Relaxed surfaces of WTa7Si16 (P222)

Miller indices refer to the conventional cell with roughly a = 8.2 Å, b = 4.8 Å, c = 8.7 Å. A slab's termination, or an adsorbate's site, needn't be the most stable one. Unless it was free, the lattice is the bulk crystal's, which may come from another functional.

A (311) slab (80 Si, 35 Ta and 5 W atoms), relaxed in r2SCAN with the first 40 atoms held:
120
Lattice="9.8161 0 0 2.951 15.0772 0 0 0 25.092" pbc="T T F"
Ta 1.144 0.683 10.497
Ta 6.052 0.683 10.497
Ta 2.62 8.222 10.497
W 7.528 8.222 10.497
Si 4.908 3.119 10.611
Si 9.816 3.115 10.616
Si 6.384 10.661 10.605
Si 11.292 10.651 10.621
Si 1.311 4.59 12.131
Si 6.217 4.595 12.134
Si 2.805 12.12 12.141
Si 7.674 12.128 12.145
Ta 9.984 7.017 12.244
Ta 5.072 7.034 12.255
Ta 6.542 14.566 12.26
Ta 11.465 14.554 12.252
Si 2.452 1.918 12.374
Si 7.364 1.914 12.371
Si 8.831 9.446 12.351
Si 3.936 9.477 12.373
Si 4.908 1.676 12.724
Si 9.816 1.679 12.719
Si 6.384 9.21 12.73
Si 11.292 9.221 12.714
Ta 3.764 4.111 12.838
Ta 8.672 4.111 12.838
W 5.239 11.65 12.838
Ta 10.147 11.65 12.838
Si 4.095 14.089 12.945
Si 2.62 6.546 12.951
Si 7.528 6.543 12.956
Si 9.003 14.078 12.961
Si 2.434 0.478 14.486
Si 7.382 0.471 14.481
Si 3.928 8.023 14.475
Si 8.839 8.018 14.471
Ta 1.303 2.916 14.6
Ta 6.225 2.904 14.592
Ta 7.696 10.445 14.584
Ta 2.783 10.461 14.596
Si 7.404 5.124 7.543
Si 3.942 12.676 7.521
Si 8.852 12.661 7.523
Si 3.659 2.501 7.616
Si 8.584 2.529 7.63
Si 2.4 5.106 7.557
Si 5.151 10.01 7.604
Si 10.059 10.013 7.599
Ta 4.797 0.09 7.809
Ta 9.706 0.114 7.805
Ta 6.274 7.609 7.802
Ta 11.17 7.613 7.816
Si 1.172 2.334 8.004
Si 6.083 2.313 7.952
Si 3.807 7.087 8.031
Si 2.656 9.82 7.967
Si 7.561 9.814 7.986
Si 8.721 7.092 8.1
Si 10.196 14.647 8.054
Si 5.285 14.651 8.063
Ta 4.929 4.713 8.28
Ta 6.408 12.243 8.276
Ta 11.319 12.243 8.277
W 9.821 4.728 8.355
Si 3.585 1.14 9.792
Si 8.488 1.148 9.783
Si 5.082 8.67 9.787
Si 9.936 8.679 9.772
Ta 2.462 3.565 9.94
Ta 7.36 3.576 9.915
Ta 3.932 11.102 9.902
Ta 8.829 11.106 9.91
Si 1.333 6.019 10.04
Si 6.25 6.052 10.029
Si 2.81 13.568 10.021
Si 7.72 13.569 10.025
Si 5.255 13.327 10.348
Si 3.783 5.793 10.35
Si 8.682 5.783 10.38
Si 10.165 13.32 10.358
Si 5.061 5.348 14.736
Si 9.971 5.353 14.73
Si 6.524 12.872 14.713
Si 11.44 12.906 14.735
Si 4.068 12.646 15.044
W 0.008 0.011 15.126
Si 2.6 5.109 15.077
Si 7.508 5.092 15.075
Si 8.976 12.642 15.067
Ta 4.907 0.023 15.175
Ta 6.388 7.57 15.185
Ta 11.291 7.573 15.178
Si 3.778 2.446 15.299
Si 8.696 2.45 15.267
Si 5.259 9.99 15.306
Si 10.16 10.007 15.304
Ta 3.922 6.417 16.831
Ta 8.819 6.432 16.813
Ta 5.377 13.948 16.793
Ta 10.281 13.97 16.819
Si 5.037 4.008 17.004
Si 9.907 4.005 17.028
Si 6.512 11.563 17.012
Si 11.415 11.58 17.038
Si 1.24 1.249 17.131
Si 6.202 1.315 17.1
Si 2.76 8.843 17.113
Si 7.662 8.848 17.126
W 7.475 3.474 17.151
Ta 2.553 3.492 17.277
Ta 4.04 11.066 17.255
Ta 8.955 11.065 17.285
Si 3.687 1.108 17.463
Si 8.607 1.135 17.474
Si 5.169 8.66 17.488
Si 10.08 8.651 17.484
Si 2.931 13.63 17.51
Si 6.404 5.943 17.552
Si 1.463 5.992 17.565
Si 7.833 13.553 17.567

A (001) slab (32 Si, 14 Ta and 2 W atoms), relaxed in r2SCAN with the first 24 atoms held:
48
Lattice="4.7395 0 0 0 8.5022 0 0 0 29.9585" pbc="T T F"
Ta 2.37 0 11.748
Si 0 1.268 11.748
Si 2.37 2.971 11.748
Ta 0 4.251 11.748
Si 2.37 5.531 11.748
Si 0 7.235 11.748
Si 3.568 0.841 13.912
Ta 1.195 2.122 13.9
Si 3.558 3.397 13.898
Si 1.182 5.105 13.898
Ta 3.545 6.38 13.9
Si 1.172 7.661 13.912
W 0 0 16.046
Si 2.37 1.287 16.046
Si 0 2.978 16.046
Ta 2.37 4.251 16.046
Si 0 5.524 16.046
Si 2.37 7.216 16.046
Si 1.172 0.841 18.18
Ta 3.545 2.122 18.192
Si 1.182 3.397 18.195
Si 3.558 5.105 18.195
Ta 1.195 6.38 18.192
Si 3.568 7.661 18.18
Si 2.447 1.338 7.32
Si 4.621 2.668 7.263
Si 0.118 5.834 7.263
Si 2.293 7.164 7.32
Ta 2.37 4.251 7.47
W 0 0 7.648
Si 1.156 3.418 9.514
Si 3.583 5.084 9.514
Si 1.219 0.861 9.558
Ta 3.557 2.128 9.631
Ta 1.183 6.374 9.631
Si 3.52 7.641 9.558
Ta 2.37 0 20.296
Ta 0 4.251 20.314
Si 4.711 1.288 20.402
Si 2.397 2.959 20.402
Si 2.343 5.543 20.402
Si 0.028 7.215 20.402
Ta 1.194 2.123 22.431
Ta 3.546 6.38 22.431
Si 3.451 0.652 22.65
Si 3.672 3.566 22.657
Si 1.068 4.937 22.657
Si 1.289 7.85 22.65

A (101) slab (32 Si, 14 Ta and 2 W atoms), relaxed in r2SCAN with the first 16 atoms held:
48
Lattice="4.7395 0 0 0 12.0905 0 0 0 25.8059" pbc="T T F"
Ta 2.37 2.989 11.387
Ta 3.545 6.013 11.392
Ta 2.37 9.035 11.387
Ta 3.545 12.057 11.382
Si 1.182 0.861 12.291
Si 0 3.885 12.292
Si 1.172 6.904 12.311
Si 0 9.926 12.288
Si 3.558 2.062 13.505
Si 2.37 5.074 13.495
Si 3.568 8.087 13.507
Si 2.37 11.124 13.5
Ta 1.195 2.961 14.41
W 0 5.979 14.41
Ta 1.195 8.997 14.409
Ta 0 12.024 14.41
Si 3.566 2.133 7.53
Si 2.376 5.195 7.496
Si 3.534 8.228 7.495
Si 2.341 11.298 7.535
Ta 1.189 3.047 8.429
Ta 4.735 6.09 8.438
Ta 1.176 9.137 8.43
W 4.697 0.04 8.54
Si 2.351 0.936 9.249
Si 3.548 3.952 9.191
Si 2.372 6.974 9.188
Si 3.537 9.999 9.181
Si 4.717 2.066 10.44
Si 1.203 5.095 10.443
Si 4.712 8.117 10.439
Si 1.201 11.14 10.452
Si 3.59 3.892 15.332
Si 2.344 6.902 15.348
Si 2.35 0.855 15.355
Si 3.582 9.919 15.352
Si 0.007 2.005 16.6
Si 1.168 5.041 16.576
Si 0.007 8.06 16.609
Si 1.18 11.07 16.608
Ta 2.368 2.907 17.34
Ta 3.548 5.915 17.341
Ta 2.371 8.929 17.357
Ta 3.56 11.956 17.359
Si 1.18 0.754 18.287
Si 0.015 3.785 18.267
Si 1.156 6.785 18.285
Si 0.018 9.82 18.303

A (111) slab (48 Si, 21 Ta and 3 W atoms), relaxed in r2SCAN with the first 32 atoms held:
72
Lattice="9.7339 0 0 2.3077 9.541 0 0 0 26.2815" pbc="T T F"
Si 2.472 3.097 11.159
Si 7.342 3.101 11.184
Si 3.613 7.885 11.194
Si 8.499 7.875 11.18
Si 2.278 0.626 11.372
Si 7.133 0.629 11.366
Si 3.415 5.401 11.364
Si 8.292 5.398 11.369
Si 9.57 2.544 12.307
Si 4.7 2.566 12.295
Si 5.85 7.335 12.301
Si 10.736 7.352 12.3
W 0 0 12.672
Ta 4.867 0 12.672
Ta 1.154 4.771 12.672
Ta 6.021 4.771 12.672
Ta 2.435 1.938 13.594
Ta 7.299 1.929 13.613
Ta 3.579 6.706 13.612
Ta 8.462 6.712 13.6
Si 3.749 4.143 13.976
Si 8.627 4.14 13.981
Si 4.909 8.912 13.979
Si 9.764 8.915 13.973
Si 5.034 1.305 14.914
Si 9.898 1.301 14.889
Si 6.191 6.079 14.91
Si 11.039 6.089 14.924
Si 1.107 3.605 15.093
Si 5.985 3.602 15.099
Si 2.278 8.371 15.102
Si 7.133 8.374 15.096
Si 8.215 0.007 7.419
Si 9.965 4.673 7.448
Si 11.09 7.25 7.592
Si 9.779 2.287 7.688
Si 2.392 4.207 8.437
Si 7.249 4.305 8.488
Si 8.335 9.044 8.586
Si 3.601 9.069 8.637
Ta 7.337 1.789 9.02
Ta 8.573 6.503 8.961
Ta 3.516 6.566 9.033
W 2.293 1.764 9.128
Si 4.855 1.189 9.923
Ta 4.749 3.736 9.874
Ta 9.618 3.695 9.921
Si 6.08 5.931 9.916
Ta 5.917 8.49 9.913
Ta 10.808 8.495 9.911
Si 10.986 5.896 10.14
Si 9.797 1.14 10.199
Si 7.208 0.772 16.13
Si 8.375 5.606 16.139
Ta 8.537 3.003 16.339
W 9.723 7.76 16.27
Si 2.378 0.772 16.357
Ta 3.691 2.98 16.388
Si 3.532 5.544 16.354
Ta 4.852 7.749 16.388
Ta 4.927 0.161 17.247
Ta 6.083 4.937 17.234
Ta 9.644 0.176 17.274
Ta 10.81 4.918 17.278
Si 2.285 7.193 17.732
Si 1.195 2.4 17.767
Si 6.047 2.451 17.837
Si 7.22 7.215 17.804
Si 9.458 9.005 18.551
Si 8.273 4.291 18.662
Si 9.526 6.668 18.705
Si 8.309 1.904 18.757
